Relaxed structures from a DFT study of the reaction GaCH3(g) + H* → GaH(CH3)* (insertion in a surface bond) at a surface Si atom on H-covered Si(001)-2×1

They can include metastable forms, forms that only their symmetry keeps from distorting, and reference structures, such as a clean host or a free molecule. Many lattices were held, and may come from another functional. Learned potentials proposed many of the starting structures, and made any amorphous part.

A slab (1 C, 1 Ga, 51 H and 112 Si atoms), relaxed in r2SCAN+rVV10 with the first 64 atoms held:
165
Lattice="15.3748 0 0 0 15.3748 0 0 0 27.5" pbc="T T F"
H 1.922 0.789 6
H 5.766 0.789 6
H 9.609 0.789 6
H 13.453 0.789 6
H 1.922 3.055 6
H 5.766 3.055 6
H 9.609 3.055 6
H 13.453 3.055 6
H 1.922 4.633 6
H 5.766 4.633 6
H 9.609 4.633 6
H 13.453 4.633 6
H 1.922 6.899 6
H 5.766 6.899 6
H 9.609 6.899 6
H 13.453 6.899 6
H 1.922 8.476 6
H 5.766 8.476 6
H 9.609 8.476 6
H 13.453 8.476 6
H 1.922 10.742 6
H 5.766 10.742 6
H 9.609 10.742 6
H 13.453 10.742 6
H 1.922 12.32 6
H 5.766 12.32 6
H 9.609 12.32 6
H 13.453 12.32 6
H 1.922 14.586 6
H 5.766 14.586 6
H 9.609 14.586 6
H 13.453 14.586 6
Si 1.922 1.922 6.968
Si 5.766 1.922 6.968
Si 9.609 1.922 6.968
Si 13.453 1.922 6.968
Si 1.922 5.766 6.968
Si 5.766 5.766 6.968
Si 9.609 5.766 6.968
Si 13.453 5.766 6.968
Si 1.922 9.609 6.968
Si 5.766 9.609 6.968
Si 9.609 9.609 6.968
Si 13.453 9.609 6.968
Si 1.922 13.453 6.968
Si 5.766 13.453 6.968
Si 9.609 13.453 6.968
Si 13.453 13.453 6.968
Si 0 1.922 8.327
Si 3.844 1.922 8.327
Si 7.687 1.922 8.327
Si 11.531 1.922 8.327
Si 0 5.766 8.327
Si 3.844 5.766 8.327
Si 7.687 5.766 8.327
Si 11.531 5.766 8.327
Si 0 9.609 8.327
Si 3.844 9.609 8.327
Si 7.687 9.609 8.327
Si 11.531 9.609 8.327
Si 0 13.453 8.327
Si 3.844 13.453 8.327
Si 7.687 13.453 8.327
Si 11.531 13.453 8.327
Si 3.875 0.001 9.679
Si 7.655 0 9.68
Si 11.569 0.001 9.678
Si 15.345 0.001 9.681
Si 3.874 3.842 9.678
Si 7.654 3.843 9.679
Si 11.57 3.842 9.677
Si 15.344 3.843 9.68
Si 3.876 7.689 9.684
Si 7.656 7.689 9.687
Si 11.56 7.691 9.688
Si 15.339 7.689 9.685
Si 3.876 11.529 9.684
Si 7.656 11.529 9.687
Si 11.56 11.527 9.688
Si 15.339 11.53 9.685
Si 9.614 0.001 10.944
Si 9.614 3.838 10.941
Si 1.923 0 10.954
Si 1.923 3.844 10.954
Si 1.921 7.689 10.956
Si 9.606 7.695 10.97
Si 1.921 11.531 10.956
Si 9.606 11.521 10.97
Si 5.763 0.003 11.115
Si 13.457 0.001 11.119
Si 5.762 3.839 11.113
Si 13.457 3.841 11.118
Si 5.766 7.689 11.125
Si 13.45 7.69 11.129
Si 5.766 11.528 11.125
Si 13.45 11.528 11.129
Si 1.923 1.922 12.267
Si 9.612 1.92 12.261
Si 1.923 5.766 12.269
Si 9.622 5.755 12.253
Si 1.919 9.61 12.272
Si 9.602 9.608 12.315
Si 1.924 13.453 12.269
Si 9.622 13.458 12.256
Si 5.766 1.921 12.519
Si 13.455 1.921 12.521
Si 5.757 5.758 12.508
Si 13.458 5.76 12.518
Si 5.764 9.608 12.537
Si 13.442 9.609 12.54
Si 5.759 13.458 12.511
Si 13.458 13.457 12.519
Si 7.795 5.739 13.717
Si 7.796 13.47 13.723
Si 0.111 1.922 13.76
Si 3.736 1.922 13.759
Si 7.799 1.918 13.754
Si 11.422 1.92 13.756
Si 0.111 5.765 13.761
Si 3.735 5.765 13.761
Si 11.43 5.757 13.753
Si 0.107 9.61 13.767
Si 3.73 9.609 13.768
Si 7.778 9.605 13.82
Si 11.416 9.607 13.809
Si 0.112 13.454 13.761
Si 3.736 13.454 13.762
Si 11.43 13.456 13.756
Si 0.72 0.001 14.979
Si 3.128 0.002 14.979
Si 10.814 -0.001 14.972
Si 0.72 3.843 14.979
Si 3.127 3.843 14.978
Si 8.408 3.841 14.965
Si 10.814 3.84 14.971
Si 8.428 7.635 14.969
Si 0.718 7.686 14.981
Si 3.126 7.685 14.983
Si 10.822 7.658 15.002
Si 0.719 11.533 14.982
Si 3.126 11.534 14.984
Si 8.428 11.572 14.974
Si 10.822 11.553 15.006
Si 8.408 15.371 14.966
H 7.795 7.468 16.324
H 7.796 11.731 16.33
H 0.186 0.001 16.373
H 3.662 0.003 16.372
H 11.344 0.002 16.367
H 0.186 3.843 16.373
H 3.662 3.843 16.372
H 11.343 3.842 16.367
H 7.865 3.859 16.356
H 11.349 7.617 16.395
H 0.185 7.682 16.375
H 3.661 7.684 16.377
H 0.185 11.537 16.376
H 3.661 11.534 16.378
H 11.35 11.596 16.398
H 7.866 15.358 16.357
H 5.783 9.561 17.046
Ga 8.416 9.596 17.103
C 6.531 9.599 17.845
H 6.354 10.505 18.433
H 6.379 8.73 18.493

A slab (1 C, 1 Ga, 51 H and 112 Si atoms), relaxed in r2SCAN+rVV10 with the first 64 atoms held:
165
Lattice="15.3748 0 0 0 15.3748 0 0 0 27.5" pbc="T T F"
H 1.922 0.789 6
H 5.766 0.789 6
H 9.609 0.789 6
H 13.453 0.789 6
H 1.922 3.055 6
H 5.766 3.055 6
H 9.609 3.055 6
H 13.453 3.055 6
H 1.922 4.633 6
H 5.766 4.633 6
H 9.609 4.633 6
H 13.453 4.633 6
H 1.922 6.899 6
H 5.766 6.899 6
H 9.609 6.899 6
H 13.453 6.899 6
H 1.922 8.476 6
H 5.766 8.476 6
H 9.609 8.476 6
H 13.453 8.476 6
H 1.922 10.742 6
H 5.766 10.742 6
H 9.609 10.742 6
H 13.453 10.742 6
H 1.922 12.32 6
H 5.766 12.32 6
H 9.609 12.32 6
H 13.453 12.32 6
H 1.922 14.586 6
H 5.766 14.586 6
H 9.609 14.586 6
H 13.453 14.586 6
Si 1.922 1.922 6.968
Si 5.766 1.922 6.968
Si 9.609 1.922 6.968
Si 13.453 1.922 6.968
Si 1.922 5.766 6.968
Si 5.766 5.766 6.968
Si 9.609 5.766 6.968
Si 13.453 5.766 6.968
Si 1.922 9.609 6.968
Si 5.766 9.609 6.968
Si 9.609 9.609 6.968
Si 13.453 9.609 6.968
Si 1.922 13.453 6.968
Si 5.766 13.453 6.968
Si 9.609 13.453 6.968
Si 13.453 13.453 6.968
Si 0 1.922 8.327
Si 3.844 1.922 8.327
Si 7.687 1.922 8.327
Si 11.531 1.922 8.327
Si 0 5.766 8.327
Si 3.844 5.766 8.327
Si 7.687 5.766 8.327
Si 11.531 5.766 8.327
Si 0 9.609 8.327
Si 3.844 9.609 8.327
Si 7.687 9.609 8.327
Si 11.531 9.609 8.327
Si 0 13.453 8.327
Si 3.844 13.453 8.327
Si 7.687 13.453 8.327
Si 11.531 13.453 8.327
Si 3.876 0 9.683
Si 7.655 0 9.683
Si 11.564 0 9.683
Si 15.342 0 9.683
Si 3.877 3.843 9.683
Si 7.656 3.843 9.682
Si 11.566 3.842 9.681
Si 15.343 3.844 9.683
Si 3.877 7.688 9.682
Si 7.655 7.688 9.682
Si 11.565 7.688 9.682
Si 15.343 7.688 9.683
Si 3.878 11.531 9.683
Si 7.655 11.531 9.682
Si 11.566 11.532 9.681
Si 15.343 11.531 9.682
Si 1.922 0.001 10.955
Si 9.609 0 10.957
Si 1.923 3.845 10.956
Si 9.612 3.841 10.951
Si 1.923 7.687 10.955
Si 9.61 7.687 10.953
Si 1.923 11.531 10.955
Si 9.611 11.533 10.951
Si 5.766 0 11.122
Si 13.453 0.001 11.124
Si 5.767 3.843 11.122
Si 13.454 3.844 11.123
Si 5.765 7.688 11.121
Si 13.454 7.688 11.123
Si 5.768 11.53 11.124
Si 13.454 11.532 11.122
Si 1.923 1.923 12.269
Si 9.61 1.922 12.269
Si 1.924 5.767 12.27
Si 9.61 5.762 12.262
Si 1.924 9.609 12.269
Si 9.614 9.611 12.262
Si 1.923 13.454 12.268
Si 9.61 13.452 12.27
Si 5.767 1.921 12.523
Si 13.454 1.923 12.525
Si 5.765 5.766 12.52
Si 13.453 5.766 12.525
Si 5.769 9.607 12.525
Si 13.454 9.61 12.522
Si 5.767 13.452 12.523
Si 13.454 13.453 12.524
Si 7.799 5.768 13.748
Si 0.112 1.923 13.763
Si 3.736 1.923 13.762
Si 7.798 1.919 13.763
Si 11.422 1.923 13.764
Si 0.111 5.766 13.762
Si 3.737 5.767 13.764
Si 11.418 5.768 13.759
Si 0.111 9.61 13.761
Si 3.736 9.608 13.762
Si 7.807 9.593 13.756
Si 11.422 9.611 13.758
Si 7.797 13.449 13.763
Si 0.111 13.454 13.762
Si 3.736 13.453 13.761
Si 11.422 13.453 13.764
Si 0.721 0 14.98
Si 3.128 0 14.979
Si 10.813 0 14.98
Si 0.722 3.845 14.981
Si 3.129 3.845 14.981
Si 8.401 3.848 14.973
Si 10.809 3.847 14.978
Si 0.719 7.688 14.98
Si 3.126 7.688 14.982
Si 8.393 7.667 15.005
Si 10.802 7.691 14.97
Si 0.72 11.531 14.979
Si 3.127 11.531 14.978
Si 8.404 11.521 14.975
Si 10.812 11.53 14.98
Si 8.406 15.372 14.979
H 0.187 -0.001 16.374
H 3.662 0 16.373
H 11.345 0 16.375
H 0.187 3.844 16.375
H 3.663 3.845 16.375
H 11.34 3.849 16.373
H 7.869 3.859 16.369
H 0.184 7.689 16.373
H 3.653 7.691 16.378
H 11.351 7.693 16.36
H 0.187 11.531 16.374
H 3.659 11.533 16.373
H 7.868 11.517 16.371
H 11.346 11.529 16.374
H 7.872 15.373 16.373
Ga 7.531 7.932 17.214
H 6.184 7.265 17.631
H 9.429 9.467 18.05
C 8.508 9.065 18.475
H 7.868 9.895 18.787
H 8.753 8.489 19.374

A slab (1 C, 1 Ga, 51 H and 112 Si atoms), relaxed in r2SCAN+rVV10 with the first 64 atoms held:
165
Lattice="15.3748 0 0 0 15.3748 0 0 0 27.5" pbc="T T F"
H 1.922 0.789 6
H 5.766 0.789 6
H 9.609 0.789 6
H 13.453 0.789 6
H 1.922 3.055 6
H 5.766 3.055 6
H 9.609 3.055 6
H 13.453 3.055 6
H 1.922 4.633 6
H 5.766 4.633 6
H 9.609 4.633 6
H 13.453 4.633 6
H 1.922 6.899 6
H 5.766 6.899 6
H 9.609 6.899 6
H 13.453 6.899 6
H 1.922 8.476 6
H 5.766 8.476 6
H 9.609 8.476 6
H 13.453 8.476 6
H 1.922 10.742 6
H 5.766 10.742 6
H 9.609 10.742 6
H 13.453 10.742 6
H 1.922 12.32 6
H 5.766 12.32 6
H 9.609 12.32 6
H 13.453 12.32 6
H 1.922 14.586 6
H 5.766 14.586 6
H 9.609 14.586 6
H 13.453 14.586 6
Si 1.922 1.922 6.968
Si 5.766 1.922 6.968
Si 9.609 1.922 6.968
Si 13.453 1.922 6.968
Si 1.922 5.766 6.968
Si 5.766 5.766 6.968
Si 9.609 5.766 6.968
Si 13.453 5.766 6.968
Si 1.922 9.609 6.968
Si 5.766 9.609 6.968
Si 9.609 9.609 6.968
Si 13.453 9.609 6.968
Si 1.922 13.453 6.968
Si 5.766 13.453 6.968
Si 9.609 13.453 6.968
Si 13.453 13.453 6.968
Si 0 1.922 8.327
Si 3.844 1.922 8.327
Si 7.687 1.922 8.327
Si 11.531 1.922 8.327
Si 0 5.766 8.327
Si 3.844 5.766 8.327
Si 7.687 5.766 8.327
Si 11.531 5.766 8.327
Si 0 9.609 8.327
Si 3.844 9.609 8.327
Si 7.687 9.609 8.327
Si 11.531 9.609 8.327
Si 0 13.453 8.327
Si 3.844 13.453 8.327
Si 7.687 13.453 8.327
Si 11.531 13.453 8.327
Si 3.877 0 9.682
Si 7.654 0 9.682
Si 11.563 0 9.682
Si 15.342 0 9.682
Si 3.875 3.843 9.681
Si 7.655 3.844 9.681
Si 11.56 3.843 9.681
Si 15.344 3.843 9.681
Si 3.875 7.688 9.685
Si 7.655 7.688 9.685
Si 11.561 7.686 9.684
Si 15.345 7.687 9.684
Si 3.879 11.53 9.686
Si 7.652 11.53 9.686
Si 11.561 11.533 9.679
Si 15.347 11.533 9.68
Si 1.922 -0.001 10.954
Si 9.608 0 10.954
Si 1.923 3.846 10.957
Si 9.607 3.846 10.957
Si 1.923 7.684 10.963
Si 9.608 7.684 10.963
Si 1.924 11.528 10.957
Si 9.608 11.531 10.956
Si 5.765 -0.001 11.123
Si 13.452 0.002 11.122
Si 5.765 3.846 11.115
Si 13.452 3.841 11.114
Si 5.765 7.688 11.125
Si 13.453 7.689 11.12
Si 5.765 11.521 11.135
Si 13.453 11.542 11.108
Si 1.92 1.922 12.266
Si 9.608 1.923 12.267
Si 1.921 5.762 12.282
Si 9.609 5.763 12.281
Si 1.92 9.608 12.277
Si 9.612 9.61 12.274
Si 1.922 13.453 12.268
Si 9.608 13.454 12.268
Si 5.765 1.926 12.519
Si 13.451 1.924 12.522
Si 5.764 5.766 12.521
Si 13.452 5.758 12.51
Si 5.764 9.597 12.544
Si 13.453 9.627 12.501
Si 5.765 13.451 12.526
Si 13.452 13.456 12.52
Si 0.092 9.624 13.748
Si 11.438 9.625 13.747
Si 0.108 1.925 13.759
Si 3.733 1.925 13.757
Si 7.795 1.928 13.759
Si 11.42 1.927 13.761
Si 0.096 5.768 13.755
Si 3.748 5.782 13.789
Si 7.78 5.784 13.787
Si 11.433 5.768 13.755
Si 3.728 9.606 13.78
Si 7.801 9.61 13.773
Si 0.108 13.458 13.76
Si 3.732 13.454 13.763
Si 7.797 13.455 13.763
Si 11.421 13.459 13.76
Si 0.716 0.005 14.978
Si 3.124 0.004 14.979
Si 8.405 0.006 14.979
Si 10.812 0.005 14.979
Si 3.116 3.844 14.98
Si 8.408 3.847 14.983
Si 0.709 3.851 14.976
Si 10.817 3.852 14.979
Si 0.656 7.702 14.968
Si 3.07 7.692 14.984
Si 8.46 7.699 14.975
Si 10.875 7.703 14.968
Si 0.71 11.535 14.978
Si 3.117 11.534 14.985
Si 8.413 11.535 14.984
Si 10.82 11.536 14.978
Ga 5.786 6.749 15.899
H 0.183 0.003 16.372
H 3.658 0.006 16.373
H 7.871 0.006 16.373
H 11.346 0.004 16.373
H 0.181 3.844 16.372
H 3.63 3.819 16.381
H 7.885 3.824 16.381
H 11.346 3.846 16.375
H 0.107 7.697 16.357
H 3.497 7.674 16.425
H 8.025 7.684 16.415
H 11.419 7.699 16.358
H 0.173 11.533 16.37
H 3.648 11.539 16.381
H 7.881 11.536 16.379
H 11.357 11.534 16.37
H 5.572 4.753 17.541
C 5.834 5.808 17.676
H 6.832 5.862 18.119
H 5.116 6.252 18.372

A slab (1 C, 1 Ga, 51 H and 112 Si atoms), relaxed in r2SCAN+rVV10 with the first 64 atoms held:
165
Lattice="15.3748 0 0 0 15.3748 0 0 0 27.5" pbc="T T F"
H 1.922 0.789 6
H 5.766 0.789 6
H 9.609 0.789 6
H 13.453 0.789 6
H 1.922 3.055 6
H 5.766 3.055 6
H 9.609 3.055 6
H 13.453 3.055 6
H 1.922 4.633 6
H 5.766 4.633 6
H 9.609 4.633 6
H 13.453 4.633 6
H 1.922 6.899 6
H 5.766 6.899 6
H 9.609 6.899 6
H 13.453 6.899 6
H 1.922 8.476 6
H 5.766 8.476 6
H 9.609 8.476 6
H 13.453 8.476 6
H 1.922 10.742 6
H 5.766 10.742 6
H 9.609 10.742 6
H 13.453 10.742 6
H 1.922 12.32 6
H 5.766 12.32 6
H 9.609 12.32 6
H 13.453 12.32 6
H 1.922 14.586 6
H 5.766 14.586 6
H 9.609 14.586 6
H 13.453 14.586 6
Si 1.922 1.922 6.968
Si 5.766 1.922 6.968
Si 9.609 1.922 6.968
Si 13.453 1.922 6.968
Si 1.922 5.766 6.968
Si 5.766 5.766 6.968
Si 9.609 5.766 6.968
Si 13.453 5.766 6.968
Si 1.922 9.609 6.968
Si 5.766 9.609 6.968
Si 9.609 9.609 6.968
Si 13.453 9.609 6.968
Si 1.922 13.453 6.968
Si 5.766 13.453 6.968
Si 9.609 13.453 6.968
Si 13.453 13.453 6.968
Si 0 1.922 8.327
Si 3.844 1.922 8.327
Si 7.687 1.922 8.327
Si 11.531 1.922 8.327
Si 0 5.766 8.327
Si 3.844 5.766 8.327
Si 7.687 5.766 8.327
Si 11.531 5.766 8.327
Si 0 9.609 8.327
Si 3.844 9.609 8.327
Si 7.687 9.609 8.327
Si 11.531 9.609 8.327
Si 0 13.453 8.327
Si 3.844 13.453 8.327
Si 7.687 13.453 8.327
Si 11.531 13.453 8.327
Si 3.876 0 9.683
Si 7.654 0.001 9.683
Si 11.563 0 9.682
Si 15.342 0 9.682
Si 3.871 3.842 9.679
Si 7.66 3.842 9.679
Si 11.559 3.846 9.687
Si 15.347 3.845 9.687
Si 3.87 7.689 9.678
Si 7.66 7.689 9.678
Si 11.559 7.686 9.686
Si 15.347 7.685 9.687
Si 3.876 11.531 9.683
Si 7.654 11.531 9.682
Si 11.564 11.531 9.682
Si 15.342 11.531 9.682
Si 1.921 0.001 10.955
Si 9.609 0.001 10.956
Si 1.926 3.855 10.966
Si 9.605 3.856 10.966
Si 1.925 7.675 10.965
Si 9.605 7.675 10.965
Si 1.921 11.53 10.955
Si 9.609 11.53 10.955
Si 5.765 0.001 11.124
Si 13.452 -0.001 11.122
Si 5.765 3.842 11.101
Si 13.453 3.845 11.122
Si 5.765 7.689 11.1
Si 13.452 7.685 11.122
Si 5.765 11.53 11.123
Si 13.452 11.531 11.122
Si 1.921 1.925 12.268
Si 9.609 1.925 12.268
Si 1.959 5.765 12.303
Si 9.57 5.765 12.303
Si 1.921 9.605 12.266
Si 9.609 9.605 12.266
Si 1.92 13.452 12.268
Si 9.608 13.453 12.268
Si 5.765 1.929 12.518
Si 13.452 1.921 12.521
Si 5.765 5.766 12.479
Si 13.452 5.765 12.525
Si 5.765 9.602 12.516
Si 13.452 9.608 12.521
Si 5.764 13.453 12.523
Si 13.451 13.453 12.523
Si 0.108 1.92 13.761
Si 3.735 1.919 13.759
Si 7.795 1.92 13.759
Si 11.421 1.921 13.761
Si 0.116 5.764 13.756
Si 3.812 5.764 13.83
Si 7.718 5.765 13.83
Si 11.414 5.765 13.757
Si 0.108 9.608 13.76
Si 3.735 9.61 13.757
Si 7.795 9.611 13.757
Si 11.42 9.61 13.761
Si 0.108 13.452 13.761
Si 3.733 13.452 13.761
Si 7.795 13.452 13.761
Si 11.42 13.453 13.762
Si 0.717 -0.001 14.979
Si 3.125 -0.001 14.979
Si 8.404 0 14.979
Si 10.811 0 14.98
Si 0.706 3.842 14.982
Si 3.113 3.831 14.986
Si 8.416 3.832 14.987
Si 10.824 3.842 14.983
Si 0.708 7.686 14.981
Si 3.115 7.699 14.986
Si 8.414 7.699 14.986
Si 10.821 7.687 14.982
Si 0.717 11.529 14.979
Si 3.125 11.53 14.978
Si 8.404 11.53 14.979
Si 10.811 11.53 14.979
Ga 5.764 5.719 16.024
H 0.185 -0.001 16.374
H 3.66 0.001 16.373
H 7.869 0.001 16.373
H 11.344 0 16.374
H 0.18 3.84 16.379
H 3.639 3.799 16.392
H 7.89 3.799 16.393
H 11.35 3.841 16.38
H 0.181 7.689 16.378
H 3.641 7.74 16.391
H 7.889 7.739 16.391
H 11.348 7.69 16.379
H 0.185 11.529 16.373
H 3.66 11.528 16.372
H 7.868 11.527 16.372
H 11.344 11.53 16.374
C 5.764 5.613 18.022
H 5.756 4.566 18.34
H 4.877 6.109 18.429
H 6.656 6.096 18.43

A slab (1 C, 1 Ga, 51 H and 112 Si atoms), relaxed in r2SCAN+rVV10 with the first 64 atoms held:
165
Lattice="15.3748 0 0 0 15.3748 0 0 0 27.5" pbc="T T F"
H 1.922 0.789 6
H 5.766 0.789 6
H 9.609 0.789 6
H 13.453 0.789 6
H 1.922 3.055 6
H 5.766 3.055 6
H 9.609 3.055 6
H 13.453 3.055 6
H 1.922 4.633 6
H 5.766 4.633 6
H 9.609 4.633 6
H 13.453 4.633 6
H 1.922 6.899 6
H 5.766 6.899 6
H 9.609 6.899 6
H 13.453 6.899 6
H 1.922 8.476 6
H 5.766 8.476 6
H 9.609 8.476 6
H 13.453 8.476 6
H 1.922 10.742 6
H 5.766 10.742 6
H 9.609 10.742 6
H 13.453 10.742 6
H 1.922 12.32 6
H 5.766 12.32 6
H 9.609 12.32 6
H 13.453 12.32 6
H 1.922 14.586 6
H 5.766 14.586 6
H 9.609 14.586 6
H 13.453 14.586 6
Si 1.922 1.922 6.968
Si 5.766 1.922 6.968
Si 9.609 1.922 6.968
Si 13.453 1.922 6.968
Si 1.922 5.766 6.968
Si 5.766 5.766 6.968
Si 9.609 5.766 6.968
Si 13.453 5.766 6.968
Si 1.922 9.609 6.968
Si 5.766 9.609 6.968
Si 9.609 9.609 6.968
Si 13.453 9.609 6.968
Si 1.922 13.453 6.968
Si 5.766 13.453 6.968
Si 9.609 13.453 6.968
Si 13.453 13.453 6.968
Si 0 1.922 8.327
Si 3.844 1.922 8.327
Si 7.687 1.922 8.327
Si 11.531 1.922 8.327
Si 0 5.766 8.327
Si 3.844 5.766 8.327
Si 7.687 5.766 8.327
Si 11.531 5.766 8.327
Si 0 9.609 8.327
Si 3.844 9.609 8.327
Si 7.687 9.609 8.327
Si 11.531 9.609 8.327
Si 0 13.453 8.327
Si 3.844 13.453 8.327
Si 7.687 13.453 8.327
Si 11.531 13.453 8.327
Si 3.876 0 9.682
Si 7.654 0.001 9.681
Si 11.564 0.001 9.681
Si 15.342 0 9.681
Si 3.875 3.843 9.681
Si 7.652 3.843 9.679
Si 11.565 3.843 9.679
Si 15.343 3.843 9.68
Si 3.877 7.688 9.684
Si 7.657 7.689 9.686
Si 11.561 7.689 9.686
Si 15.341 7.688 9.684
Si 3.877 11.53 9.684
Si 7.655 11.53 9.684
Si 11.562 11.53 9.684
Si 15.341 11.53 9.683
Si 9.608 3.84 10.946
Si 1.921 -0.001 10.953
Si 9.609 0 10.951
Si 1.921 3.843 10.954
Si 1.922 7.688 10.956
Si 9.609 7.694 10.966
Si 1.922 11.531 10.955
Si 9.609 11.532 10.959
Si 5.764 0 11.121
Si 13.454 0 11.12
Si 5.763 3.841 11.119
Si 13.455 3.84 11.118
Si 5.768 7.689 11.126
Si 13.45 7.689 11.124
Si 5.766 11.531 11.125
Si 13.452 11.531 11.123
Si 1.921 1.921 12.268
Si 9.609 1.922 12.265
Si 1.921 5.765 12.268
Si 9.608 5.759 12.26
Si 1.921 9.609 12.27
Si 9.609 9.617 12.29
Si 1.921 13.453 12.268
Si 9.608 13.456 12.266
Si 5.765 1.921 12.523
Si 13.452 1.921 12.522
Si 5.76 5.761 12.518
Si 13.458 5.761 12.515
Si 5.77 9.61 12.531
Si 13.448 9.611 12.528
Si 5.766 13.455 12.522
Si 13.451 13.455 12.52
Si 7.793 5.745 13.75
Si 11.425 5.745 13.746
Si 0.108 1.921 13.76
Si 3.733 1.921 13.761
Si 7.798 1.918 13.76
Si 11.42 1.918 13.759
Si 0.109 5.764 13.761
Si 3.732 5.764 13.762
Si 0.108 9.61 13.762
Si 3.733 9.609 13.764
Si 7.795 9.63 13.79
Si 11.425 9.63 13.788
Si 7.797 13.448 13.758
Si 11.421 13.449 13.756
Si 0.107 13.453 13.759
Si 3.734 13.453 13.76
Si 0.716 -0.001 14.978
Si 3.123 -0.001 14.978
Si 0.716 3.842 14.979
Si 3.123 3.842 14.979
Si 8.407 3.836 14.98
Si 10.812 3.837 14.978
Si 0.716 7.687 14.978
Si 3.124 7.686 14.979
Si 8.406 7.681 14.96
Si 10.817 7.681 14.956
Si 0.716 11.533 14.979
Si 3.123 11.532 14.979
Si 8.411 11.547 15.018
Si 10.811 11.548 15.016
Si 8.406 15.37 14.973
Si 10.813 15.37 14.972
H 0.182 -0.001 16.372
H 3.657 -0.001 16.372
H 0.182 3.843 16.373
H 3.658 3.843 16.373
H 7.871 3.845 16.373
H 11.35 3.848 16.371
H 7.871 7.597 16.365
H 11.359 7.59 16.358
H 0.182 7.685 16.372
H 3.656 7.685 16.374
H 0.182 11.533 16.373
H 3.657 11.533 16.374
H 7.834 11.6 16.391
H 11.39 11.604 16.389
H 7.873 15.372 16.368
H 11.347 15.372 16.366
Ga 9.628 8.985 17.285
H 9.598 6.595 18.401
C 9.625 7.621 18.778
H 10.522 7.741 19.393
H 8.75 7.779 19.417
